Relaxed point defects in LaNb7O12 (P21/c)

Each is one defect in a periodic cell, named by the atoms that it adds and removes. Nearby atoms may have rearranged, and its site needn't be the most stable one. Unless it was free, the lattice is the bulk crystal's, which may come from another functional.

One interstitial C atom (CLa4Nb28O48, charge +2), loosely relaxed in r2SCAN:
81
Lattice="0 9.2244 0 -2.5681 0 10.0177 10.7969 0 0.0052" pbc="T T T"
O 10.773 4.615 0.01
O 0.008 0.044 0.058
O 4.503 2.273 0.19
Nb 4.391 5.875 0.319
Nb 9.076 3.437 0.399
O 9.016 7.085 0.449
La 3.457 0.124 0.508
C 2.718 4.681 0.649
O 7.559 2.096 0.8
Nb 7.545 5.701 0.942
O 1.161 6.969 1.178
Nb 1.333 3.291 1.277
O 5.767 0.014 1.424
O 5.806 4.622 1.422
Nb -0.411 8.159 1.63
O -0.426 2.467 1.842
Nb 4.108 3.534 1.903
O 3.952 7.1 1.88
O 8.63 9.142 2.071
O 2.599 2.084 2.229
O 8.745 4.574 2.169
Nb 2.445 5.746 2.406
Nb 7.043 1.127 2.677
O 6.917 6.719 2.802
O 0.758 9.175 2.859
O 0.876 4.5 2.962
O 5.503 2.502 3.115
O 9.926 7.024 3.187
Nb 5.441 8.121 3.161
Nb 9.849 3.607 3.54
O 3.713 4.624 3.623
O 3.686 9.207 3.616
O 8.295 2.421 3.79
Nb 8.123 8.053 3.84
Nb 1.952 1.069 4.114
O 1.929 6.694 4.21
O 0.44 2.451 4.579
La 6.111 4.809 4.554
Nb 0.387 8.033 4.646
Nb 5.106 1.251 4.687
O 4.946 6.882 4.814
O 9.473 4.638 5.035
O 9.485 9.223 5.045
O 3.208 2.343 5.224
Nb 3.066 7.98 5.335
Nb 7.77 1.187 5.404
O 7.687 6.769 5.45
La 2.146 4.461 5.604
O 6.245 2.53 5.793
Nb 6.207 8.154 5.93
Nb 0.054 1.159 6.207
O -0.134 6.842 6.241
O 4.476 0.011 6.403
O 4.477 4.582 6.456
Nb 9.021 5.74 6.722
Nb 2.761 1.093 6.881
O -1.736 2.16 6.878
O 2.684 6.699 6.89
O 7.303 4.702 7.049
O 7.335 0.086 7.186
O 1.278 2.496 7.265
Nb 1.161 8.067 7.355
Nb 5.77 3.454 7.689
O -0.371 4.674 7.791
O 5.606 7.135 7.807
O -0.385 0.101 8.012
Nb 4.186 5.724 8.15
O 4.242 2.1 8.155
O 8.597 7.153 8.188
Nb 8.595 0.955 8.398
O 2.434 4.614 8.625
O 2.43 9.195 8.614
O 7.062 2.221 8.828
Nb 6.871 5.838 8.828
Nb 0.686 3.494 9.041
O 0.608 7.078 9.231
Nb -1.122 5.871 9.353
La 4.765 9.094 9.51
O -0.846 2.185 9.583
Nb 3.862 3.368 9.704
O 3.653 6.934 9.835

One interstitial C atom (CLa4Nb28O48, charge +4), loosely relaxed in r2SCAN:
81
Lattice="0 9.2244 0 -2.5681 0 10.0177 10.7969 0 0.0052" pbc="T T T"
O 0.083 9.215 0.015
O 4.515 2.289 0.17
Nb 4.446 5.926 0.334
Nb 9.09 3.412 0.387
O 9.053 7.069 0.448
La 3.44 0.152 0.501
C 2.86 4.621 0.694
O 7.551 2.1 0.79
Nb 7.58 5.695 0.946
Nb 1.304 3.343 1.208
O 1.179 6.995 1.211
O 5.761 0.022 1.42
O 5.808 4.622 1.401
Nb 10.343 8.236 1.627
O -0.391 2.405 1.839
Nb 4.133 3.471 1.901
O 3.976 7.092 1.886
O 8.628 9.175 2.05
O 2.598 2.112 2.196
O 8.765 4.561 2.175
Nb 2.406 5.763 2.392
Nb 7.032 1.13 2.661
O 6.937 6.722 2.803
O 0.78 9.184 2.842
O 0.867 4.507 2.916
O 5.501 2.517 3.126
O 9.945 7.045 3.163
Nb 5.453 8.12 3.155
Nb 9.866 3.517 3.464
O 3.707 4.613 3.566
O 3.706 9.213 3.602
O 8.299 2.411 3.782
Nb 8.144 8.054 3.817
Nb 1.978 1.073 4.093
O 1.954 6.686 4.189
La 6.091 4.787 4.543
O 0.469 2.456 4.555
Nb 0.413 8.04 4.612
Nb 5.121 1.238 4.706
O 4.971 6.876 4.809
O -1.243 4.614 5.017
O 9.51 9.22 5.013
O 3.233 2.348 5.211
Nb 3.092 7.981 5.323
Nb 7.792 1.172 5.405
O 7.74 6.757 5.458
La 2.174 4.456 5.582
O 6.275 2.515 5.79
Nb 6.221 8.142 5.937
Nb 0.066 1.154 6.181
O -0.093 6.81 6.235
O 4.498 0.004 6.414
O 4.509 4.587 6.441
Nb 9.072 5.709 6.55
O -1.719 2.168 6.844
Nb 2.774 1.102 6.865
O 2.703 6.713 6.874
O 7.367 4.689 7.062
O 7.436 0.008 7.178
O 1.277 2.523 7.245
Nb 1.181 8.08 7.333
Nb 5.796 3.454 7.678
O 5.643 7.114 7.813
O -0.536 4.673 7.864
O -0.392 0.084 7.969
O 4.25 2.108 8.135
Nb 4.195 5.72 8.133
O 8.687 6.819 8.197
Nb 8.616 0.993 8.378
O 2.424 4.641 8.617
O 2.429 9.21 8.596
O 7.062 2.192 8.82
Nb 6.859 5.785 8.84
Nb 0.691 3.501 8.988
O 0.676 7.126 9.237
La 4.748 9.102 9.471
O -0.809 2.182 9.558
Nb -0.923 5.879 9.585
Nb 3.871 3.366 9.685
O 3.667 6.927 9.835
O -2.549 4.603 10.009

One interstitial C atom (CLa4Nb28O48), loosely relaxed in r2SCAN:
81
Lattice="0 9.2244 0 -2.5681 0 10.0177 10.7969 0 0.0052" pbc="T T T"
O 10.772 4.633 0.015
O 0.565 0.056 0.181
O 4.505 2.282 0.182
Nb 4.347 5.862 0.328
Nb 9.061 3.439 0.391
La 3.481 0.157 0.528
O 9.019 6.956 0.539
O 7.553 2.067 0.761
Nb 7.486 5.665 0.938
Nb 1.347 3.461 1.17
O 1.115 6.962 1.24
O 5.753 0.01 1.428
O 5.754 4.589 1.409
Nb 10.331 8.092 1.711
O -0.447 2.422 1.826
Nb 4.019 3.507 1.852
O 3.948 7.126 1.886
O 8.587 9.126 2.119
O 2.548 2.094 2.18
O 8.712 4.572 2.177
Nb 2.438 5.745 2.342
Nb 7.014 1.138 2.665
O 6.884 6.701 2.826
O 0.846 4.547 2.946
O 0.716 9.167 2.903
O 5.492 2.504 3.117
O 9.878 6.991 3.232
Nb 5.424 8.116 3.167
Nb 9.904 3.572 3.401
O 3.697 4.62 3.592
O 3.685 9.216 3.604
O 8.301 2.421 3.756
Nb 8.089 8.056 3.857
Nb 1.956 1.077 4.078
O 1.929 6.702 4.237
O 0.461 2.47 4.537
La 6.021 4.769 4.479
Nb 5.106 1.252 4.684
Nb 0.396 8.038 4.659
O 4.946 6.885 4.836
O 9.487 0.011 5.006
O 9.495 4.625 5.019
O 3.225 2.356 5.191
Nb 7.769 1.203 5.349
Nb 3.063 7.99 5.337
La 2.155 4.472 5.541
O 7.716 6.772 5.48
O 6.24 2.54 5.781
Nb 6.222 8.17 5.944
Nb 0.078 1.189 6.155
O -0.131 6.832 6.26
O 4.487 0.023 6.413
O 4.481 4.627 6.429
Nb 9.061 5.678 6.628
O 9.053 2.254 6.759
Nb 2.752 1.124 6.863
O 2.678 6.734 6.902
O 7.488 0.076 7.081
O 7.329 4.709 7.07
O 1.283 2.536 7.195
Nb 1.159 8.105 7.352
Nb 5.745 3.499 7.678
O -0.41 0.124 7.924
O -0.544 4.669 7.853
O 5.629 7.157 7.855
O 4.247 2.11 8.132
Nb 4.158 5.731 8.175
O 8.625 6.831 8.206
Nb -2.118 1.164 8.308
O 2.415 0.01 8.594
O 2.421 4.64 8.611
O 7.115 2.351 8.778
Nb 6.827 5.783 8.861
Nb 0.686 3.569 9.083
O 0.64 7.164 9.251
O -0.839 2.252 9.511
La 4.763 9.061 9.511
Nb -0.88 5.808 9.632
Nb 3.835 3.369 9.689
O 3.67 6.955 9.842
C 7.579 9.212 9.811
